Relaxed surfaces of La3Ni (Pnma)

Miller indices refer to the conventional cell with roughly a = 7.1 Å, b = 10.3 Å, c = 6.7 Å. A slab's termination, or an adsorbate's site, needn't be the most stable one. Unless it was free, the lattice is the bulk crystal's, which may come from another functional.

A (001) slab with CO2H added as an adsorbate (1 C, 1 H, 24 La, 8 Ni and 2 O atoms, net moment 2.5 μB), relaxed in r2SCAN with the first 23 atoms held:
36
Lattice="7.1036 0 0 0 10.2729 0 0 0 28.1183" pbc="T T F"
La 2.314 5.793 7.233
La 2.314 9.617 7.233
La 7.092 2.568 7.36
Ni 3.997 7.705 7.66
La 5.955 5.878 8.3
La 5.955 9.532 8.3
La 3.747 2.568 8.701
Ni 0.97 7.705 8.907
Ni 6.143 2.568 9.885
La 3.232 7.705 10.466
La 1.147 0.724 10.652
La 1.147 4.412 10.652
La 4.726 0.688 11.669
La 4.726 4.448 11.669
La 6.801 7.705 11.734
Ni 2.692 2.568 12.182
Ni 4.412 7.705 13.436
La 0.303 2.568 13.884
La 2.378 5.825 13.949
La 2.378 9.585 13.949
La 5.956 5.861 14.966
La 5.956 9.549 14.966
La 3.872 2.568 15.152
Ni 0.82 7.702 15.848
Ni 6.087 2.633 16.618
La 3.281 7.719 16.885
La 1.054 0.817 17.233
La 1.02 4.384 17.32
Ni 2.956 2.578 17.957
La 4.613 4.614 18.443
La 4.679 0.552 18.465
La 6.853 7.751 18.599
C 4.417 8.34 19.029
O 4.556 6.969 19.071
O 4.928 8.897 20.31
H 4.377 8.577 21.036

A (001) slab with CO2H added as an adsorbate (1 C, 1 H, 24 La, 8 Ni and 2 O atoms, net moment 2.8 μB), relaxed in r2SCAN with the first 23 atoms held:
36
Lattice="7.1036 0 0 0 10.2729 0 0 0 28.1183" pbc="T T F"
La 2.314 5.793 7.233
La 2.314 9.617 7.233
La 7.092 2.568 7.36
Ni 3.997 7.705 7.66
La 5.955 5.878 8.3
La 5.955 9.532 8.3
La 3.747 2.568 8.701
Ni 0.97 7.705 8.907
Ni 6.143 2.568 9.885
La 3.232 7.705 10.466
La 1.147 0.724 10.652
La 1.147 4.412 10.652
La 4.726 0.688 11.669
La 4.726 4.448 11.669
La 6.801 7.705 11.734
Ni 2.692 2.568 12.182
Ni 4.412 7.705 13.436
La 0.303 2.568 13.884
La 2.378 5.825 13.949
La 2.378 9.585 13.949
La 5.956 5.861 14.966
La 5.956 9.549 14.966
La 3.872 2.568 15.152
Ni 0.879 7.749 15.796
Ni 6 2.542 16.755
La 3.235 7.646 17.013
La 1.101 0.74 17.287
La 1.06 4.345 17.431
Ni 3.089 2.522 17.887
La 4.753 0.66 18.388
La 4.41 4.63 18.638
La 0.117 7.817 18.579
C 2.208 6.292 18.963
O 0.964 5.77 19.301
O 3.093 6.159 20.164
H 3.461 7.037 20.336

A (001) slab (24 La and 8 Ni atoms, net moment 2.7 μB), relaxed in r2SCAN with the first 23 atoms held:
32
Lattice="7.1036 0 0 0 10.2729 0 0 0 28.1183" pbc="T T F"
La 2.314 5.793 7.233
La 2.314 9.617 7.233
La 7.092 2.568 7.36
Ni 3.997 7.705 7.66
La 5.955 5.878 8.3
La 5.955 9.532 8.3
La 3.747 2.568 8.701
Ni 0.97 7.705 8.907
Ni 6.143 2.568 9.885
La 3.232 7.705 10.466
La 1.147 0.724 10.652
La 1.147 4.412 10.652
La 4.726 0.688 11.669
La 4.726 4.448 11.669
La 6.801 7.705 11.734
Ni 2.692 2.568 12.182
Ni 4.412 7.705 13.436
La 0.303 2.568 13.884
La 2.378 5.825 13.949
La 2.378 9.585 13.949
La 5.956 5.861 14.966
La 5.956 9.549 14.966
La 3.872 2.568 15.152
Ni 0.935 7.689 15.786
Ni 6.104 2.559 16.718
La 3.324 7.723 16.905
La 1.107 0.745 17.333
La 1.11 4.408 17.345
Ni 3.074 2.574 17.934
La 4.744 0.634 18.397
La 4.752 4.483 18.373
La 7.091 7.704 18.362

A (001) slab with CO2H added as an adsorbate (1 C, 1 H, 24 La, 8 Ni and 2 O atoms, net moment 3 μB), relaxed in r2SCAN with the first 23 atoms held:
36
Lattice="7.1036 0 0 0 10.2729 0 0 0 28.1183" pbc="T T F"
La 2.314 5.793 7.233
La 2.314 9.617 7.233
La 7.092 2.568 7.36
Ni 3.997 7.705 7.66
La 5.955 5.878 8.3
La 5.955 9.532 8.3
La 3.747 2.568 8.701
Ni 0.97 7.705 8.907
Ni 6.143 2.568 9.885
La 3.232 7.705 10.466
La 1.147 0.724 10.652
La 1.147 4.412 10.652
La 4.726 0.688 11.669
La 4.726 4.448 11.669
La 6.801 7.705 11.734
Ni 2.692 2.568 12.182
Ni 4.412 7.705 13.436
La 0.303 2.568 13.884
La 2.378 5.825 13.949
La 2.378 9.585 13.949
La 5.956 5.861 14.966
La 5.956 9.549 14.966
La 3.872 2.568 15.152
Ni 0.804 7.736 15.715
Ni 6.196 2.487 16.583
La 3.213 7.837 16.905
La 1.101 0.795 17.301
La 1.387 4.59 17.686
Ni 3.132 2.511 17.969
La 4.816 0.72 18.315
La 6.765 7.544 18.537
La 4.884 4.471 18.552
O 1.959 6.819 18.811
O 4.317 6.866 18.936
C 3.108 6.191 19.362
H 3.053 6.258 20.459

A (001) slab with CO2H added as an adsorbate (1 C, 1 H, 24 La, 8 Ni and 2 O atoms, net moment 0.9 μB), relaxed in r2SCAN with the first 23 atoms held:
36
Lattice="7.1036 0 0 0 10.2729 0 0 0 28.1183" pbc="T T F"
La 2.314 5.793 7.233
La 2.314 9.617 7.233
La 7.092 2.568 7.36
Ni 3.997 7.705 7.66
La 5.955 5.878 8.3
La 5.955 9.532 8.3
La 3.747 2.568 8.701
Ni 0.97 7.705 8.907
Ni 6.143 2.568 9.885
La 3.232 7.705 10.466
La 1.147 0.724 10.652
La 1.147 4.412 10.652
La 4.726 0.688 11.669
La 4.726 4.448 11.669
La 6.801 7.705 11.734
Ni 2.692 2.568 12.182
Ni 4.412 7.705 13.436
La 0.303 2.568 13.884
La 2.378 5.825 13.949
La 2.378 9.585 13.949
La 5.956 5.861 14.966
La 5.956 9.549 14.966
La 3.872 2.568 15.152
Ni 0.889 7.686 15.716
Ni 6.064 2.941 16.765
La 1.25 0.85 17.236
La 3.097 7.734 17.329
La 1.278 4.353 17.42
Ni 3.406 2.701 17.859
La 6.911 8.003 18.285
La 5.011 1.004 18.472
La 4.934 4.904 18.833
O 2.711 5.832 18.882
O 0.353 5.813 19.186
C 1.594 6.537 19.409
H 1.727 6.649 20.492

A (001) slab (24 La and 8 Ni atoms, net moment 2.2 μB), relaxed in r2SCAN with the first 23 atoms held:
32
Lattice="7.1036 0 0 0 10.2729 0 0 0 28.1183" pbc="T T F"
La 2.314 5.793 7.233
La 2.314 9.617 7.233
La 7.092 2.568 7.36
Ni 3.997 7.705 7.66
La 5.955 5.878 8.3
La 5.955 9.532 8.3
La 3.747 2.568 8.701
Ni 0.97 7.705 8.907
Ni 6.143 2.568 9.885
La 3.232 7.705 10.466
La 1.147 0.724 10.652
La 1.147 4.412 10.652
La 4.726 0.688 11.669
La 4.726 4.448 11.669
La 6.801 7.705 11.734
Ni 2.692 2.568 12.182
Ni 4.412 7.705 13.436
La 0.303 2.568 13.884
La 2.378 5.825 13.949
La 2.378 9.585 13.949
La 5.956 5.861 14.966
La 5.956 9.549 14.966
La 3.872 2.568 15.152
Ni 0.945 7.69 15.767
Ni 6.141 2.613 16.726
La 3.346 7.725 16.912
La 1.157 0.739 17.311
La 1.156 4.414 17.362
Ni 3.115 2.596 17.943
La 7.091 7.694 18.326
La 4.805 0.705 18.403
La 4.794 4.542 18.392
